Relaxed surfaces of Tl5Cu4Sc10S20 (P2/m)

Miller indices refer to the conventional cell with roughly a = 6.5 Å, b = 3.7 Å, c = 34.3 Å, beta = 90.0°. A slab's termination, or an adsorbate's site, needn't be the most stable one. Unless it was free, the lattice is the bulk crystal's, which may come from another functional.

A (111) slab (16 Cu, 80 S, 40 Sc and 20 Tl atoms), relaxed in r2SCAN+rVV10 with the first 54 atoms held:
156
Lattice="7.4579 0 0 1.9537 34.3932 0 0 0 27.7819" pbc="T T F"
Cu 7.568 7.317 11.609
S 3.816 32.04 11.727
S 7.545 32.032 11.727
S 3.775 11.029 11.917
S 7.507 11.04 11.92
Sc 1.888 24.596 12.082
Sc 5.635 24.575 12.091
Sc 1.882 3.483 12.282
Sc 5.567 3.508 12.259
Sc 3.769 17.047 12.474
Sc 7.498 17.047 12.474
Sc 1.971 30.585 12.688
Sc 5.656 30.61 12.665
Sc 1.902 9.518 12.856
Sc 5.65 9.498 12.865
S 3.762 23.064 13.03
S 7.488 23.054 13.027
S 3.722 2.054 13.22
S 7.451 2.061 13.22
Cu 7.427 26.776 13.338
S 1.902 15.527 13.415
S 5.632 15.524 13.416
Cu 3.678 5.724 13.536
S 3.827 28.951 13.616
S 7.539 29.009 13.611
S 3.774 7.995 13.803
S 7.51 7.959 13.804
Tl 1.899 20.661 13.892
Tl 5.623 20.678 13.89
Tl 7.538 34.093 14.084
Tl 3.765 13.133 14.276
Tl 7.499 13.115 14.278
S 1.89 25.798 14.365
S 5.612 25.835 14.364
S 1.837 4.842 14.552
S 5.582 4.785 14.556
Cu 1.986 28.07 14.632
Cu 5.694 7.017 14.829
S 3.762 18.267 14.753
S 7.49 18.269 14.752
S 1.942 31.74 14.948
S 5.671 31.732 14.948
S 1.902 10.729 15.138
S 5.633 10.74 15.141
Sc 3.762 24.276 15.312
Sc 7.472 24.296 15.303
Sc 3.693 3.208 15.48
Sc 7.466 3.183 15.503
Sc 1.895 16.747 15.694
Sc 5.624 16.747 15.694
Sc 3.782 30.311 15.886
Sc 7.555 30.286 15.909
Sc 3.776 9.198 16.086
Sc 7.486 9.218 16.077
Tl 5.634 20.623 7.094
Tl 4.105 34.193 7.613
Tl 3.776 13.275 7.677
Tl 7.509 13.277 7.692
S 1.9 26.23 7.877
S 5.636 26.224 7.875
S 1.878 5.216 8.068
S 5.598 5.254 8.095
S 7.475 18.744 8.193
S 3.792 18.751 8.199
S 5.682 31.974 8.228
S 2.003 32.299 8.475
S 1.924 11.277 8.579
S 5.633 11.279 8.58
Sc 3.764 25.027 8.95
Sc 7.502 25.011 8.957
Sc 3.747 3.963 9.167
Sc 7.458 3.966 9.153
Sc 1.905 17.535 9.323
Sc 5.633 17.517 9.344
Sc 3.83 30.964 9.515
Sc 7.571 31.031 9.486
Sc 7.505 9.947 9.749
Sc 3.782 9.936 9.76
S 5.629 23.337 9.775
S 1.905 23.365 9.796
Cu 1.856 27.119 9.94
Cu 5.695 27.135 9.919
S 1.869 2.355 10.004
S 5.603 2.374 9.997
S 3.756 15.815 10.027
S 7.512 15.813 10.029
Cu 1.919 6.087 10.123
Cu 5.582 6.087 10.174
S 1.946 29.33 10.309
S 5.707 29.329 10.386
S 1.901 8.346 10.465
S 5.662 8.344 10.479
Tl 3.737 21.086 10.504
Tl 7.527 21.087 10.498
Tl 7.451 -0.003 10.775
Tl 1.911 13.6 11.072
Tl 5.633 13.608 11.071
S 3.772 26.15 11.192
S 7.494 26.222 11.156
S 3.728 5.236 11.348
S 7.472 5.112 11.392
Cu 3.811 28.425 11.401
S 1.903 18.567 11.534
S 5.633 18.57 11.552
S 1.895 22.721 16.174
S 5.617 22.717 16.206
S 1.832 1.726 16.466
S 5.604 1.744 16.46
S 3.756 15.168 16.527
S 7.494 15.167 16.527
Cu 5.618 26.377 16.578
Cu 1.867 5.366 16.746
S 1.934 28.544 16.828
S 5.654 28.634 16.772
S 1.889 7.636 16.983
S 5.625 7.561 17.01
Tl 3.784 20.207 17.323
Tl 7.462 20.199 17.319
Tl 5.616 33.616 17.472
S 3.776 25.415 17.656
S 7.472 25.416 17.654
S 3.736 4.512 17.825
Tl 1.897 12.896 17.88
Tl 5.625 12.89 17.87
S 7.431 4.558 17.95
S 1.895 17.932 18.028
S 5.624 17.902 17.996
Cu 3.743 27.653 18.031
Cu 7.561 27.657 18.008
Cu 3.789 6.744 18.217
Cu 7.468 6.774 18.21
S 3.799 31.381 18.179
S 7.516 31.386 18.194
S 3.76 10.411 18.325
S 7.493 10.412 18.313
Sc 5.623 23.746 18.444
Sc 1.893 23.75 18.408
Sc 2.082 2.818 18.617
Sc 5.397 2.845 18.608
Sc 3.764 16.208 18.806
Sc 7.485 16.208 18.805
Sc 1.925 29.807 19.013
Sc 5.66 29.782 19.008
Sc 1.902 8.824 19.231
Sc 5.621 8.832 19.215
S 3.729 22.501 19.522
S 7.517 22.497 19.517
S 3.755 1.574 19.78
S 7.485 3.565 19.864
S 1.896 15.01 19.871
S 5.625 15 19.868
S 3.786 28.523 20.079
S 7.529 28.508 20.068
S 3.764 7.573 20.291
S 7.489 7.586 20.292
Tl 1.895 20.733 20.805

A (10-3) slab (8 Cu, 40 S, 20 Sc and 10 Tl atoms), relaxed in r2SCAN+rVV10 with the first 21 atoms held:
78
Lattice="3.7383 0 0 0 39.3842 0 0 0 26.6864" pbc="T T F"
Cu 0 32.114 11.296
Cu 0 29.739 12.627
S 0 4.439 13.061
S 1.869 19.871 13.115
S 1.869 28.505 13.094
S 1.869 11.254 13.157
S 0 35.292 13.16
Sc 1.869 2.605 13.285
Sc 0 18.098 13.343
Tl 0 22.403 13.317
Sc 0 26.71 13.288
Sc 0 9.487 13.398
Tl 0 13.794 13.369
Sc 1.869 33.592 13.401
S 0 0.905 13.526
S 1.869 24.943 13.529
S 1.869 7.692 13.592
S 1.869 16.326 13.571
S 0 31.758 13.625
Cu 0 6.458 14.059
Cu 0 4.083 15.39
S 1.869 14.34 7.376
Tl 0 16.507 7.398
S 0 7.544 7.473
S 0 4.142 7.925
Sc 1.869 5.839 7.922
S 1.869 10.893 7.955
Sc 0 12.654 7.989
Cu 0 9.591 8.415
Cu 0 7.253 9.78
S 1.869 36.727 10.116
S 0 21.491 10.249
S 0 30.048 10.269
Sc 0 4.119 10.429
S 1.869 6.049 10.409
S 0 12.854 10.391
Tl 1.869 24.171 10.402
Sc 1.869 11.026 10.624
Tl 1.869 15.583 10.624
S 0 18.024 10.615
Sc 1.869 28.415 10.65
Tl 0 39.15 10.615
S 1.869 2.436 10.74
Sc 1.869 19.881 10.676
S 0 26.608 10.661
Sc 0 35.223 10.725
S 0 9.297 10.811
S 1.869 33.319 10.756
S 1.869 2.88 15.929
S 0 18.305 15.919
S 0 26.931 15.853
S 1.869 33.767 15.946
Sc 0 0.975 15.963
Sc 1.869 7.804 16.046
S 0 9.574 16.006
Sc 1.869 25.208 16.12
Tl 0 36.432 16.072
Sc 1.869 16.528 16.206
S 0 14.74 16.293
Tl 1.869 20.917 16.33
S 0 23.401 16.278
S 1.869 30.16 16.282
Sc 0 32.084 16.251
S 0 6.144 16.402
Tl 1.869 12.087 16.574
S 1.869 38.856 16.564
Cu 0 28.948 16.914
Cu 0 26.626 18.286
Sc 0 23.469 18.735
S 1.869 25.345 18.717
Sc 0 14.738 18.789
S 1.869 16.638 18.761
Sc 1.869 30.378 18.768
S 0 32.07 18.76
Tl 0 18.962 19.052
S 1.869 21.865 19.171
S 0 28.676 19.212
S 1.869 13.211 19.253

A (111) slab (16 Cu, 80 S, 40 Sc and 20 Tl atoms), relaxed in r2SCAN+rVV10 with the first 74 atoms held:
156
Lattice="7.4579 0 0 1.9537 34.3932 0 0 0 29.472" pbc="T T F"
Sc 1.971 30.585 11.827
Sc 5.656 30.61 11.804
Sc 1.902 9.518 11.996
Sc 5.65 9.498 12.004
S 3.762 23.064 12.169
S 7.488 23.054 12.167
S 3.722 2.054 12.359
S 7.451 2.061 12.36
Cu 7.427 26.776 12.478
S 1.902 15.527 12.555
S 5.632 15.524 12.555
Cu 3.678 5.724 12.675
S 3.827 28.951 12.755
S 7.539 29.009 12.751
S 3.774 7.995 12.943
S 7.51 7.959 12.943
Tl 1.899 20.661 13.031
Tl 5.623 20.678 13.03
Tl 7.538 34.093 13.223
Tl 3.765 13.133 13.416
Tl 7.499 13.115 13.417
S 1.89 25.798 13.504
S 5.612 25.835 13.503
S 1.837 4.842 13.691
S 5.582 4.785 13.696
Cu 1.986 28.07 13.771
S 3.762 18.267 13.892
S 7.49 18.269 13.892
Cu 5.694 7.017 13.969
S 1.942 31.74 14.087
S 5.671 31.732 14.087
S 1.902 10.729 14.277
S 5.633 10.74 14.28
Sc 7.472 24.296 14.442
Sc 3.762 24.276 14.451
Sc 3.693 3.208 14.619
Sc 7.466 3.183 14.642
Sc 1.895 16.747 14.834
Sc 5.624 16.747 14.834
Sc 3.782 30.311 15.025
Sc 7.555 30.286 15.048
Sc 3.776 9.198 15.225
Sc 7.486 9.218 15.216
S 1.888 22.765 15.39
S 5.615 22.754 15.388
S 1.848 1.754 15.58
S 5.577 1.761 15.58
Cu 5.554 26.476 15.699
S 3.758 15.224 15.776
S 7.486 15.227 15.776
Cu 1.804 5.424 15.896
S 1.954 28.651 15.976
S 5.666 28.709 15.972
S 1.9 7.695 16.163
S 5.636 7.659 16.164
Tl 3.749 20.378 16.25
Tl 7.483 20.361 16.252
Tl 5.664 33.793 16.444
Tl 1.891 12.833 16.636
Tl 5.625 12.815 16.638
S 3.738 25.535 16.724
S 7.474 25.498 16.725
S 3.709 4.485 16.917
S 7.421 4.542 16.912
Cu 7.57 27.77 16.992
S 1.888 17.967 17.113
S 5.616 17.969 17.112
Cu 3.821 6.717 17.19
S 3.797 31.432 17.308
S 7.526 31.44 17.308
S 3.76 10.44 17.501
S 7.486 10.429 17.498
Sc 1.888 23.976 17.672
Sc 5.598 23.996 17.663
S 3.767 18.644 7.329
S 7.496 18.642 7.327
S 5.644 29.897 7.497
S 1.937 32.028 7.543
S 1.907 11.189 7.817
S 5.622 11.166 7.855
Sc 1.903 17.431 8.475
Sc 5.631 17.432 8.476
Sc 3.629 30.765 8.725
Sc 7.7 30.768 8.722
Sc 3.744 9.977 8.922
Sc 7.523 9.979 8.91
Tl 3.766 20.591 9.216
Tl 7.497 20.59 9.214
S 3.767 15.847 9.328
S 7.496 15.847 9.328
S 5.709 29.105 9.511
S 1.932 29.182 9.535
S 5.636 8.326 9.735
Tl 2.017 34.184 9.746
S 1.903 8.326 9.766
Tl 1.907 13.287 9.777
Tl 5.631 13.28 9.775
Cu 1.891 27.034 9.933
S 3.767 25.831 10.076
Cu 5.586 6.177 10.195
S 7.45 4.881 10.325
S 7.467 25.948 10.275
S 3.717 4.988 10.471
S 1.902 18.645 10.684
S 5.631 18.647 10.684
Cu 4.129 27.978 10.749
S 3.832 32.058 10.785
S 7.533 32.058 10.787
Cu 0.427 7.055 10.869
S 3.773 11.094 11.183
S 7.499 11.097 11.173
Sc 1.886 24.608 11.356
Sc 5.62 24.649 11.379
Sc 5.576 3.637 11.532
Sc 1.859 3.672 11.551
Sc 3.767 16.986 11.567
Sc 7.494 16.986 11.566
Sc 1.825 2.932 17.731
Sc 5.584 2.91 17.746
Sc 3.754 16.424 17.883
Sc 7.482 16.424 17.883
Sc 1.923 29.839 18.102
Sc 5.673 29.875 18.123
Sc 5.64 8.808 18.281
Sc 1.901 8.857 18.305
S 3.751 22.382 18.625
S 7.48 22.381 18.617
Cu 3.255 26.558 18.705
S 3.714 1.453 18.82
S 7.408 1.454 18.81
Cu 7.212 5.4 19.011
S 1.889 15.156 19.168
S 5.618 15.156 19.17
S 7.523 28.512 19.198
S 3.791 7.559 19.404
S 3.784 28.649 19.379
Cu 5.627 27.356 19.462
S 7.488 7.639 19.571
Cu 1.926 6.468 19.744
Tl 3.755 13.126 19.938
S 1.893 25.231 19.898
S 5.627 25.212 19.928
Tl 3.707 33.738 19.851
Tl 7.482 13.141 19.954
S 1.838 4.318 20.094
Tl 1.884 20.481 20.101
Tl 5.621 20.478 20.111
S 5.506 4.406 20.157
Sc 3.739 23.663 20.791
Sc 7.512 23.665 20.779
Sc 3.535 2.722 20.88
Sc 7.604 2.718 20.873
S 5.635 22.486 21.942
S 1.894 22.473 21.97
S 1.84 1.467 22.07
S 5.596 3.548 22.137

A (001) slab (4 Cu, 20 S, 10 Sc and 5 Tl atoms), relaxed in r2SCAN+rVV10 with the first 29 atoms held:
39
Lattice="3.7383 0 0 0 6.4533 0 0 0 49.1276" pbc="T T F"
S 1.869 1.027 12.608
S 0 4.255 12.606
Tl 0 2.102 14.91
Tl 1.869 5.323 14.927
S 1.869 3.173 17.223
S 0 6.396 17.212
Sc 0 4.255 18.641
Sc 1.869 1.007 18.66
S 0 2.092 20.069
S 1.869 5.31 20.106
Cu 0 6.326 20.948
Cu 0 2.203 22.356
S 1.869 3.248 23.139
S 0 0.002 23.196
Sc 1.869 1.103 24.68
Sc 0 4.278 24.703
S 0 2.152 26.039
S 1.869 5.379 26.032
Tl 0 0 28.302
S 1.869 1.074 30.573
S 0 4.302 30.566
Sc 0 2.175 31.902
Sc 1.869 5.351 31.925
S 0 6.451 33.409
S 1.869 3.205 33.466
Cu 0 4.25 34.249
Cu 0 0.128 35.657
S 1.869 1.143 36.499
S 0 4.362 36.536
Tl 0 4.19 7.825
S 1.869 5.331 9.736
S 0 2.099 9.76
Sc 1.869 3.168 11.168
Sc 0 6.423 11.188
Sc 1.869 5.433 37.936
Sc 0 2.215 37.981
S 0 0.06 39.406
S 1.869 3.287 39.374
Tl 1.869 1.2 41.312

A (113) slab (16 Cu, 80 S, 40 Sc and 20 Tl atoms), relaxed in r2SCAN+rVV10 with the first 80 atoms held:
156
Lattice="7.4579 0 0 -1.7565 35.5809 0 0 0 29.6225" pbc="T T F"
Sc 1.914 17.351 11.698
Sc 5.643 17.351 11.698
S 0.117 29.73 11.863
S 3.829 29.788 11.869
S 1.902 26.53 12.035
S 5.638 26.494 12.029
Sc 5.567 3.197 12.149
Sc 1.882 3.168 12.168
Cu 0.11 7.061 12.199
S 0.048 15.684 12.349
S 3.776 15.686 12.349
Sc 0.051 24.825 12.685
Sc 3.762 24.846 12.68
Cu 5.734 28.68 12.703
S -0.007 1.6 12.833
S 3.722 1.593 12.831
Tl 1.915 13.158 12.76
Tl 5.639 13.176 12.762
S 0.049 10.666 13.179
S 3.775 10.656 13.175
S 1.904 23.159 13.33
S 5.636 23.169 13.335
Tl 3.828 34.703 13.255
Tl 3.773 20.649 13.747
Tl 0.039 20.667 13.749
S 1.961 32.224 13.677
S 5.689 32.232 13.678
Cu 3.678 5.145 13.806
Sc 1.902 9 13.824
Sc 5.65 8.978 13.83
S 1.906 18.141 14.16
S 5.636 18.139 14.16
Cu 1.843 26.764 14.31
Sc 0.072 30.657 14.342
Sc 3.845 30.628 14.36
S 0.052 7.295 14.474
S 3.774 7.331 14.48
S 5.582 4.037 14.64
S 1.837 4.095 14.646
Sc 0.04 16.473 14.811
Sc 3.769 16.473 14.811
S 1.955 28.91 14.983
S 5.701 28.852 14.977
S 3.764 25.616 15.142
S 0.028 25.652 15.148
Sc 0.008 2.29 15.281
Sc 3.693 2.319 15.263
Cu 5.694 6.183 15.312
S 1.902 14.808 15.462
S 5.632 14.806 15.462
Sc 5.635 23.947 15.798
Sc 1.888 23.968 15.793
Cu 3.86 27.802 15.816
S 1.848 0.715 15.944
S 5.577 0.722 15.946
Tl 0.041 12.28 15.874
Tl 3.765 12.298 15.876
S 1.902 9.778 16.288
S 5.633 9.788 16.292
S 0.031 22.281 16.443
S 3.762 22.291 16.448
Tl 1.954 33.825 16.368
S 0.087 31.346 16.79
S 3.816 31.354 16.792
Cu 1.804 4.267 16.919
Sc 0.029 8.122 16.938
Sc 3.776 8.1 16.943
Tl 1.899 19.771 16.86
Tl 5.623 19.789 16.862
S 0.032 17.263 17.274
S 3.762 17.261 17.274
Cu -0.03 25.886 17.423
Sc 1.971 29.75 17.473
Sc 5.656 29.778 17.455
S 5.636 6.417 17.588
S 1.9 6.453 17.594
S -0.037 3.216 17.759
S 3.709 3.159 17.753
Sc 1.895 15.595 17.925
Sc 5.624 15.595 17.925
S 1.941 31.599 6.896
S 5.694 33.625 7.315
Sc -0.072 32.174 8.291
Sc 3.993 32.185 8.286
S 0.04 27.123 8.713
S 2.017 30.417 8.708
S 3.741 27.135 8.803
Cu 5.599 28.3 8.773
S 5.683 30.482 8.794
Tl 0.003 13.532 9.471
Tl 3.763 13.533 9.456
Sc 1.889 25.706 9.744
Sc 5.627 25.654 9.709
Cu 0.341 29.19 9.669
Tl -1.692 35.29 9.812
S 1.887 11.421 9.878
S 5.599 11.391 9.894
S 0.048 23.98 10.198
S 3.75 23.976 10.199
S 0.127 33.097 10.529
S 3.819 33.108 10.529
Tl 5.635 21.309 10.552
Tl 1.907 21.548 10.603
S 0.043 18.773 10.808
S 3.781 18.78 10.816
Sc 0.045 9.888 10.868
Sc 3.717 9.882 10.876
Cu 3.749 27.657 11.044
Cu 5.521 5.96 11.346
S 1.874 8.222 11.29
S 5.615 8.208 11.254
Sc 1.952 31.473 11.338
Sc 5.709 31.454 11.348
S -0.016 4.786 11.369
S 3.678 4.764 11.429
S 0.101 28.186 18.233
S 3.856 28.188 18.177
Sc 1.829 1.493 18.284
Sc 5.586 1.472 18.301
S 1.917 24.718 18.313
S 5.662 24.68 18.281
Cu 2.021 26.965 18.255
S 0.033 13.883 18.464
S 3.762 13.883 18.465
Cu 3.796 5.286 18.568
Sc 0.024 22.926 18.806
Sc 3.817 22.924 18.804
S 1.962 35.407 19.077
S 5.655 35.42 19.076
S 0.031 8.886 19.401
S 3.786 8.889 19.408
Tl 1.903 11.497 19.408
Tl 5.631 11.494 19.409
S 1.93 21.445 19.541
S 5.644 21.395 19.559
Tl 0.01 33.211 19.806
Sc 5.646 7.212 19.9
Sc 1.911 7.254 19.933
Cu 7.191 3.732 19.959
Tl 0.046 18.742 20.16
Tl 3.76 18.775 20.17
S 1.901 16.341 20.374
S 5.629 16.347 20.373
S 1.856 2.431 20.826
S 3.801 5.741 20.813
S 5.517 2.501 20.916
Cu 1.926 4.615 20.892
S 0.029 5.776 20.938
Sc 0.035 14.547 20.884
Sc 3.764 14.546 20.886
Sc 0.153 0.74 21.326
Sc 3.543 0.726 21.332
S 1.9 13.17 21.734
S 5.629 13.172 21.736
S 0.085 34.862 22.291
S 5.597 1.306 22.717

A (112) slab (16 Cu, 80 S, 40 Sc and 20 Tl atoms), relaxed in r2SCAN+rVV10 with the first 78 atoms held:
156
Lattice="7.4579 0 0 -3.6303 34.8422 0 0 0 29.513" pbc="T T F"
Sc 1.882 3.337 11.723
Sc 5.567 3.364 11.702
Tl 0.039 20.906 11.734
Tl 3.773 20.889 11.734
Cu 1.843 27.029 11.748
S 0.049 10.895 12.06
S 3.775 10.884 12.056
S -1.757 29.169 12.226
S 1.955 29.227 12.226
S -1.822 18.425 12.37
S 1.906 18.428 12.369
S -0.007 1.835 12.525
S 3.722 1.827 12.524
S 0.028 25.997 12.682
S 3.764 25.96 12.68
Sc 1.902 9.293 12.852
Sc 5.65 9.272 12.859
Cu 3.678 5.452 13.178
Sc 0.04 16.825 13.167
Sc 3.769 16.825 13.167
Cu 3.86 28.198 13.156
Tl 1.954 34.246 13.167
Sc -1.822 24.357 13.482
Sc 1.888 24.378 13.475
S 0.052 7.653 13.651
S 3.774 7.689 13.654
S 0.087 31.815 13.809
S 3.816 31.823 13.81
S 1.902 15.224 13.964
S 5.632 15.222 13.964
S 5.582 4.423 14.107
S 1.837 4.481 14.108
S 0.031 22.755 14.274
S 3.762 22.765 14.277
Cu 5.694 6.62 14.586
Tl 0.041 12.743 14.6
Tl 3.765 12.761 14.6
Sc -1.802 30.313 14.611
Sc 1.971 30.286 14.632
Sc 0.008 2.74 14.902
Sc 3.693 2.767 14.881
Tl -1.835 20.31 14.913
Tl 1.899 20.292 14.913
Cu -0.03 26.433 14.927
S 1.902 10.288 15.236
S 5.633 10.298 15.239
S 0.081 28.631 15.406
S 3.827 28.573 15.405
S 0.032 17.832 15.549
S 3.762 17.829 15.549
S 1.848 1.231 15.703
S 5.577 1.238 15.704
S -1.846 25.401 15.862
S 1.89 25.364 15.859
Sc 0.029 8.697 16.031
Sc 3.776 8.676 16.038
Sc 1.895 16.228 16.346
Sc 5.624 16.228 16.346
Cu 1.986 27.601 16.335
Tl 0.08 33.65 16.346
Cu 1.804 4.856 16.357
Sc 0.014 23.781 16.654
Sc 3.762 23.76 16.661
S 1.9 7.093 16.833
S 5.636 7.056 16.831
S -1.787 31.219 16.988
S 1.942 31.226 16.989
S 0.028 14.628 17.143
S 3.758 14.625 17.143
S 3.709 3.826 17.287
S -0.037 3.884 17.287
S -1.843 22.158 17.453
S 1.888 22.169 17.456
Cu 3.821 6.024 17.765
Tl 5.625 12.147 17.779
Tl 1.891 12.165 17.779
Sc 0.097 29.689 17.811
Sc 3.782 29.717 17.79
S 0.068 30.643 7.108
S 3.822 32.698 7.361
Tl -1.822 21.072 8.272
Tl 1.905 21.077 8.275
Sc -1.942 31.34 8.447
Sc 2.123 31.344 8.443
S 1.91 11.196 8.747
S 5.627 11.171 8.78
S 0.154 29.604 9.004
S 0.042 19.069 9.057
S 3.771 19.069 9.058
S 3.819 29.687 9.085
Cu 3.733 27.513 9.224
S -1.831 26.341 9.295
S 1.864 26.411 9.471
Tl -3.56 34.576 9.725
Sc 0.069 9.897 9.762
Sc 3.747 9.89 9.766
Sc -1.822 17.545 10.108
Sc 1.906 17.546 10.108
Cu -1.553 28.508 10.056
Sc 0.018 25.037 10.447
Sc 3.751 24.986 10.421
S 1.907 8.22 10.531
S 5.641 8.223 10.503
S -1.745 32.419 10.613
S 1.948 32.426 10.611
S 0.009 4.743 10.688
Cu 5.603 6.037 10.736
S 0.042 15.963 10.651
S 3.77 15.964 10.651
Tl 1.916 13.124 10.845
Tl 5.634 13.117 10.842
S 3.712 4.858 10.872
S -1.824 23.317 10.982
S 1.877 23.308 10.971
Cu 0.448 6.836 11.527
Sc 0.079 30.865 11.545
Sc 3.838 30.846 11.558
Sc 1.826 2.207 17.954
Sc 5.585 2.188 17.968
Cu -2.242 26.218 17.986
S 0.03 9.736 18.531
S 3.787 9.745 18.542
S 1.952 28.196 18.641
Tl 0.03 19.936 18.671
Tl 3.748 19.93 18.668
Cu 0.061 27.016 18.777
S -1.803 28.31 18.825
S -0.048 0.634 18.9
S 3.716 0.627 18.902
S 1.894 17.089 18.862
S 5.622 17.09 18.862
S 0.023 24.83 19.01
S 3.757 24.834 18.982
Sc 5.646 8.016 19.066
Sc 1.913 8.067 19.092
Sc 0.028 15.508 19.405
Sc 3.758 15.507 19.405
Cu -0.24 4.545 19.457
Sc 1.917 23.163 19.747
Sc -1.863 23.156 19.751
Tl -1.864 33.32 19.788
S 3.8 6.642 20.042
S 0.037 6.713 20.218
Cu 1.931 5.54 20.289
S 1.845 3.366 20.428
S 5.51 3.449 20.509
S 1.893 13.984 20.455
S 5.622 13.984 20.456
S 0.037 21.882 20.733
S 3.754 21.857 20.766
Sc 0.148 1.713 21.066
Sc 3.541 1.709 21.07
Tl 0.028 11.981 21.241
Tl 3.759 11.977 21.238
S 1.842 0.356 22.152
S 5.596 2.41 22.405

A (10-2) slab (8 Cu, 40 S, 20 Sc and 10 Tl atoms), relaxed in r2SCAN+rVV10 with the first 31 atoms held:
78
Lattice="3.7383 0 0 0 36.6292 0 0 0 27.4633" pbc="T T F"
Cu 0 4.778 11.62
S 1.869 26.27 11.643
S 0 29.566 11.669
Sc 1.869 8.658 11.813
Sc 0 24.526 12.11
S 1.869 3.675 12.319
S 0 6.955 12.327
S 1.869 22.817 12.618
Sc 0 1.847 12.727
Tl 0 20.274 12.798
S 1.869 17.741 12.986
S 1.869 0.214 13.285
Sc 0 16.024 13.483
Tl 0 34.339 13.483
S 1.869 31.835 13.682
S 1.869 14.308 13.98
Tl 0 11.775 14.168
Sc 0 30.202 14.239
S 1.869 9.232 14.348
S 0 25.094 14.639
S 1.869 28.374 14.647
Sc 0 7.523 14.857
Sc 1.869 23.391 15.154
S 0 2.483 15.297
S 1.869 5.779 15.324
Cu 0 27.271 15.347
S 0 21.66 15.634
Sc 1.869 0.705 15.8
Tl 1.869 19.143 15.827
Cu 0 4.631 15.974
S 0 16.594 16.001
S 1.869 33.963 7.501
Tl 0 36.195 7.634
Tl 0 13.558 7.856
S 1.869 11.407 8.115
Sc 0 32.504 8.366
S 0 27.315 8.56
S 1.869 30.671 8.601
Sc 0 9.841 8.985
S 0 4.727 9.239
S 1.869 8.095 9.232
Sc 1.869 25.783 9.242
Cu 0 29.494 9.262
S 0 23.998 9.538
Tl 1.869 21.579 9.648
Sc 1.869 3.14 9.92
Cu 0 6.882 9.928
S 0 18.901 9.911
S 0 1.404 10.174
Sc 1.869 17.377 10.571
S 0 32.989 10.727
S 0 15.538 10.8
Cu 0 27.438 10.9
Tl 1.869 13.135 11.185
Sc 1.869 31.29 11.194
S 0 10.418 11.327
S 0 35.702 16.284
Sc 1.869 14.886 16.57
S 0 30.627 16.723
S 0 13.14 16.915
Cu 0 25.158 17.088
Sc 1.869 28.975 17.054
S 0 8.024 17.417
Tl 1.869 10.587 17.603
Cu 0 2.571 17.716
Sc 1.869 6.297 17.724
S 1.869 23.943 17.708
S 0 27.325 17.687
Sc 0 22.083 18.036
S 1.869 1.466 18.326
S 0 4.726 18.356
S 1.869 20.542 18.652
Sc 0 36.159 18.743
Tl 0 17.808 19.02
S 1.869 15.405 19.053
Sc 0 13.541 19.388
S 1.869 34.999 19.71
S 1.869 12.101 20.078

A (10-3) slab (8 Cu, 40 S, 20 Sc and 10 Tl atoms), relaxed in r2SCAN+rVV10 with the first 39 atoms held:
78
Lattice="3.7383 0 0 0 39.3842 0 0 0 24.7914" pbc="T T F"
Cu 0 0.895 10.213
S 0 15.088 10.742
S 0 23.696 10.697
S 1.869 39.082 10.735
S 0 6.484 10.788
S 1.869 30.504 10.784
Sc 1.869 21.935 10.945
Sc 0 37.213 10.858
Sc 1.869 4.7 10.998
Tl 1.869 9.001 10.984
Sc 1.869 13.317 10.972
Tl 1.869 17.634 10.959
Tl 0 33.009 10.972
Sc 0 28.806 11.085
S 0 2.939 11.246
S 0 11.546 11.202
S 0 20.151 11.155
S 1.869 26.937 11.208
S 1.869 35.515 11.159
Cu 0 25.739 11.73
Cu 0 23.364 13.061
S 1.869 13.496 13.549
S 1.869 22.13 13.528
S 0 37.449 13.495
S 1.869 4.879 13.591
S 0 28.917 13.594
Sc 0 20.335 13.722
Sc 1.869 35.614 13.719
Sc 0 3.112 13.832
Tl 0 7.419 13.803
Sc 0 11.724 13.777
Tl 0 16.028 13.751
Sc 1.869 27.217 13.835
S 1.869 1.317 14.026
S 1.869 9.951 14.005
S 1.869 18.569 13.963
S 0 33.915 13.96
S 0 25.383 14.059
Cu 0 0.083 14.493
S 1.869 25.261 7.711
S 0 1.209 7.889
S 1.869 16.729 7.909
S 1.869 8.075 7.963
Tl 0 10.757 8.049
Tl 0 19.29 7.962
Cu 0 26.428 8.034
S 0 31.979 7.955
S 1.869 13.261 8.336
Sc 0 15.072 8.308
S 1.869 21.819 8.306
Sc 0 23.578 8.25
Sc 1.869 30.441 8.314
S 0 37.185 8.334
Sc 1.869 38.868 8.269
S 1.869 4.562 8.384
Sc 0 6.435 8.356
S 0 28.566 8.434
Cu 0 3.257 8.828
Cu 0 37.146 15.883
S 0 3.24 16.446
Sc 1.869 9.972 16.441
S 0 11.788 16.4
Sc 1.869 18.604 16.407
S 0 20.411 16.352
Sc 0 33.994 16.387
S 1.869 35.9 16.365
Sc 1.869 1.44 16.471
Sc 0 25.515 16.502
S 1.869 27.235 16.462
Tl 0 30.077 16.453
Tl 1.869 14.303 16.729
Cu 0 22.604 16.722
Tl 1.869 5.709 16.763
S 0 8.321 16.83
S 0 16.944 16.768
S 0 39.198 16.87
S 1.869 23.774 17.043
S 1.869 32.472 16.981
